Relaxed structures: P63/mmc Zn(0001) on P21/c La2SiO5(010)

10 cells of Zn(0001) on 1 of La2SiO5(010), with [14-50] along [001]; the film is strained by +2.3% and +0.8% in the plane and −3.6% along its normal. The learned potential PET-MAD placed the film on the substrate, for up to three pairs of terminations. DFT then relaxed up to 6 Å on each side of the interface, with the rest of the substrate held and the rest of the film rigid, and the same atoms of each slab alone.

The interface (La20O50Si10Zn50), relaxed in r2SCAN+rVV10:
130
Lattice="7.0117 0 0 -2.962 8.7938 0 0 0 43.2" pbc="T T F"
O -0.28 3.738 6.777
O -0.182 1.078 7.564
O 1.026 7.808 7.573
La -1.102 8.633 7.621
La 0.918 5.48 7.824
Si -0.38 2.646 7.931
O -1.247 6.298 8.009
O 3.266 5.423 8.361
O 5.292 2.623 8.93
O 0.806 3.132 8.989
Si 4.555 6.111 9.079
La 5.159 0.142 9.256
O 2.796 0.94 9.378
O 4.349 7.703 9.491
La 3.096 3.392 9.77
O 4.907 5.214 10.379
O 1.329 5.254 10.415
La -0.475 3.397 11.136
La 1.575 0.075 11.321
O 6.346 0.999 11.298
O 0.948 7.767 11.273
O 1.717 2.571 11.749
Si 1.122 6.204 11.694
O 4.192 3.191 12.013
O -0.131 5.59 12.553
O 2.348 6.218 12.803
Si 2.915 2.626 12.857
O -2.303 7.8 13.22
La 2.444 8.693 13.207
O 3.111 1.05 13.266
La 4.545 5.372 13.427
O 2.676 3.582 14.128
O -0.83 3.582 14.167
La 1.04 5.372 14.868
O 6.617 1.05 15.029
O 1.203 7.8 15.075
La -1.062 8.693 15.088
Si -0.591 2.626 15.438
O -1.158 6.218 15.492
O 3.375 5.59 15.742
O 0.674 3.204 16.304
O 5.208 2.575 16.553
Si 4.641 6.167 16.608
La 5.111 0.101 16.958
O 2.846 0.994 16.971
O -2.568 7.744 17.017
La 3.01 3.422 17.177
O 1.373 5.212 17.918
O 4.879 5.212 17.879
La -0.496 3.422 18.619
La 1.605 0.101 18.839
O 6.352 0.994 18.825
O 0.938 7.744 18.78
O 1.702 2.575 19.243
Si 1.135 6.167 19.189
O 4.18 3.204 19.493
O -0.147 5.612 20.031
O 2.337 6.219 20.304
Si 2.924 2.592 20.354
O -2.307 7.787 20.737
La 2.472 8.716 20.733
O 3.111 1.025 20.78
La 4.527 5.364 20.883
O -0.784 3.549 21.553
O 2.71 3.54 21.635
La 0.983 5.359 22.255
O -0.249 1.079 22.529
O 1.25 7.828 22.678
La -1.076 8.627 22.717
Si -0.532 2.667 22.888
O -1.222 6.143 22.982
O 3.258 5.555 23.172
O 0.713 3.362 23.689
O 5.157 2.487 23.829
Si 4.524 6.129 24.042
La 5.216 0.149 24.439
La 3.04 3.285 24.369
O 4.307 7.69 24.396
O 2.914 0.946 24.579
O 4.652 5.06 25.241
Zn 2.544 0.742 26.593
Zn -1.345 4.354 26.852
Zn 0.577 2.527 27.272
Zn 1.088 5.203 27.305
Zn 3.551 6.097 27.339
Zn -0.881 7.012 27.431
Zn -2.856 8.73 27.418
Zn 5.059 1.743 27.455
Zn 1.58 7.882 27.49
Zn 3.035 3.373 27.598
Zn -1.913 5.739 29.573
Zn 4.04 0.52 29.712
Zn -0.433 1.388 29.686
Zn 2.052 2.226 29.724
Zn 4.59 3.143 29.731
Zn 0.077 4.016 29.676
Zn 2.582 4.905 29.716
Zn 0.583 6.649 29.698
Zn 3.109 7.546 29.735
Zn -1.394 8.426 29.732
Zn 2.554 0.801 31.959
Zn 5.063 1.68 31.959
Zn 0.56 2.56 31.959
Zn 3.068 3.439 31.959
Zn -1.435 4.319 31.959
Zn 1.073 5.198 31.959
Zn 3.582 6.077 31.959
Zn -0.922 6.957 31.959
Zn 1.587 7.836 31.959
Zn -2.916 8.715 31.959
Zn 4.054 0.509 34.199
Zn -0.45 1.389 34.199
Zn 2.059 2.268 34.199
Zn 4.567 3.147 34.199
Zn 0.064 4.027 34.199
Zn 2.573 4.906 34.199
Zn -1.931 5.785 34.199
Zn 0.578 6.665 34.199
Zn 3.086 7.544 34.199
Zn -1.417 8.424 34.199
Zn 2.554 0.799 36.526
Zn 5.063 1.679 36.526
Zn 0.559 2.558 36.526
Zn 3.068 3.438 36.526
Zn -1.435 4.317 36.526
Zn 1.073 5.196 36.526
Zn 3.582 6.076 36.526
Zn -0.921 6.955 36.526
Zn 1.587 7.835 36.526
Zn -2.916 8.714 36.526

The strained slab of P63/mmc Zn(0001) alone (Zn50), relaxed in r2SCAN+rVV10:
50
Lattice="7.0117 0 0 -2.962 8.7938 0 0 0 22.4" pbc="T T F"
Zn 2.586 0.742 6.635
Zn 5.094 1.621 6.635
Zn 0.591 2.501 6.635
Zn 3.1 3.38 6.635
Zn -1.404 4.259 6.635
Zn 1.105 5.139 6.635
Zn 3.613 6.018 6.635
Zn -0.89 6.897 6.635
Zn 1.619 7.777 6.635
Zn -2.885 8.656 6.635
Zn 4.089 0.449 8.963
Zn -0.414 1.328 8.963
Zn 2.095 2.208 8.963
Zn 4.603 3.087 8.963
Zn 0.1 3.966 8.963
Zn 2.608 4.846 8.963
Zn -1.895 5.725 8.963
Zn 0.614 6.605 8.963
Zn 3.122 7.484 8.963
Zn -1.381 8.363 8.963
Zn 2.591 0.74 11.198
Zn 5.1 1.619 11.198
Zn 0.596 2.498 11.198
Zn 3.105 3.378 11.198
Zn -1.398 4.257 11.198
Zn 1.11 5.136 11.198
Zn 3.619 6.016 11.198
Zn -0.885 6.895 11.198
Zn 1.624 7.774 11.198
Zn -2.879 8.654 11.198
Zn 4.091 0.448 13.438
Zn -0.413 1.327 13.438
Zn 2.096 2.207 13.438
Zn 4.604 3.086 13.438
Zn 0.101 3.965 13.438
Zn 2.61 4.845 13.438
Zn -1.894 5.724 13.438
Zn 0.615 6.603 13.438
Zn 3.123 7.483 13.438
Zn -1.38 8.362 13.438
Zn 2.591 0.738 15.765
Zn 5.1 1.617 15.765
Zn 0.596 2.497 15.765
Zn 3.105 3.376 15.765
Zn -1.398 4.255 15.765
Zn 1.11 5.135 15.765
Zn 3.619 6.014 15.765
Zn -0.885 6.894 15.765
Zn 1.624 7.773 15.765
Zn -2.879 8.652 15.765
